Relaxed crystal structures

Hf2MnCo3 (R-3m), relaxed in r2SCAN:
{"group": "R-3m", "cell": {"a": 4.948, "c": 11.926}, "sites": [["Hf", "6c", 0, 0, 0.3743], ["Mn", "3a", 0, 0, 0], ["Co", "9d", 0.5, 0, 0.5]]}

ScMnCo2 (Fm-3m), relaxed in r2SCAN:
{"group": "Fm-3m", "cell": {"a": 5.962}, "sites": [["Co", "8c", 0.25, 0.25, 0.25], ["Mn", "4a", 0, 0, 0], ["Sc", "4b", 0.5, 0.5, 0.5]]}

Mn2Co2Al (I4/mmm), relaxed in r2SCAN:
{"group": "I4/mmm", "cell": {"a": 2.919, "c": 14.386}, "sites": [["Al", "2a", 0, 0, 0], ["Co", "4e", 0, 0, 0.4023], ["Mn", "4e", 0, 0, 0.1949]]}

LiMnPd2 (Fm-3m), relaxed in r2SCAN:
{"group": "Fm-3m", "cell": {"a": 6.09}, "sites": [["Pd", "8c", 0.25, 0.25, 0.25], ["Mn", "4a", 0, 0, 0], ["Li", "4b", 0.5, 0.5, 0.5]]}

Mg3MnNi5 (P-3m1), relaxed in r2SCAN:
{"group": "P-3m1", "cell": {"a": 4.878, "c": 11.673}, "sites": [["Mg", "2c", 0, 0, 0.3772], ["Mg", "2d", "1/3", "2/3", 0.0399], ["Mg", "2d", "1/3", "2/3", 0.2884], ["Mn", "2d", "1/3", "2/3", 0.668], ["Ni", "1a", 0, 0, 0], ["Ni", "3f", 0.5, 0, 0.5], ["Ni", "6i", 0.8347, 0.1653, 0.1657]]}

Mg2MnNi2Cu (Cmcm), relaxed in r2SCAN:
{"group": "Cmcm", "cell": {"a": 4.987, "b": 8.534, "c": 7.86}, "sites": [["Mg", "8f", 0, 0.3345, 0.0673], ["Mn", "4a", 0, 0, 0], ["Cu", "4c", 0, 0.8236, 0.25], ["Ni", "8g", 0.2604, 0.0816, 0.25]]}

MnCo2B (Pnma), relaxed in r2SCAN:
{"group": "Pnma", "cell": {"a": 5.337, "b": 6.557, "c": 4.458}, "sites": [["Mn", "4c", 0.0175, 0.25, 0.8827], ["Co", "8d", 0.1759, 0.0528, 0.3486], ["B", "4c", 0.8874, 0.25, 0.4182]]}

MnCo6B3 (P63mc), relaxed in r2SCAN:
{"group": "P6_3mc", "cell": {"a": 7.041, "c": 4.29}, "sites": [["Mn", "2b", "1/3", "2/3", 0.06], ["Co", "6c", 0.1248, 0.8752, 0.2434], ["Co", "6c", 0.542, 0.458, 0.0369], ["B", "6c", 0.8145, 0.1855, 0.2964]]}

MnRh2B (Pnma), relaxed in r2SCAN:
{"group": "Pnma", "cell": {"a": 5.869, "b": 5.622, "c": 5.885}, "sites": [["Mn", "4c", -0.0061, 0.25, 0.9937], ["Rh", "8d", 0.1588, 0.0015, 0.3344], ["B", "4c", 0.8814, 0.25, 0.3814]]}

TiMnFeCo (F-43m), relaxed in r2SCAN:
{"group": "F-43m", "cell": {"a": 5.849}, "sites": [["Mn", "4a", 0, 0, 0], ["Ti", "4b", 0.5, 0.5, 0.5], ["Co", "4c", 0.25, 0.25, 0.25], ["Fe", "4d", 0.75, 0.75, 0.75]]}
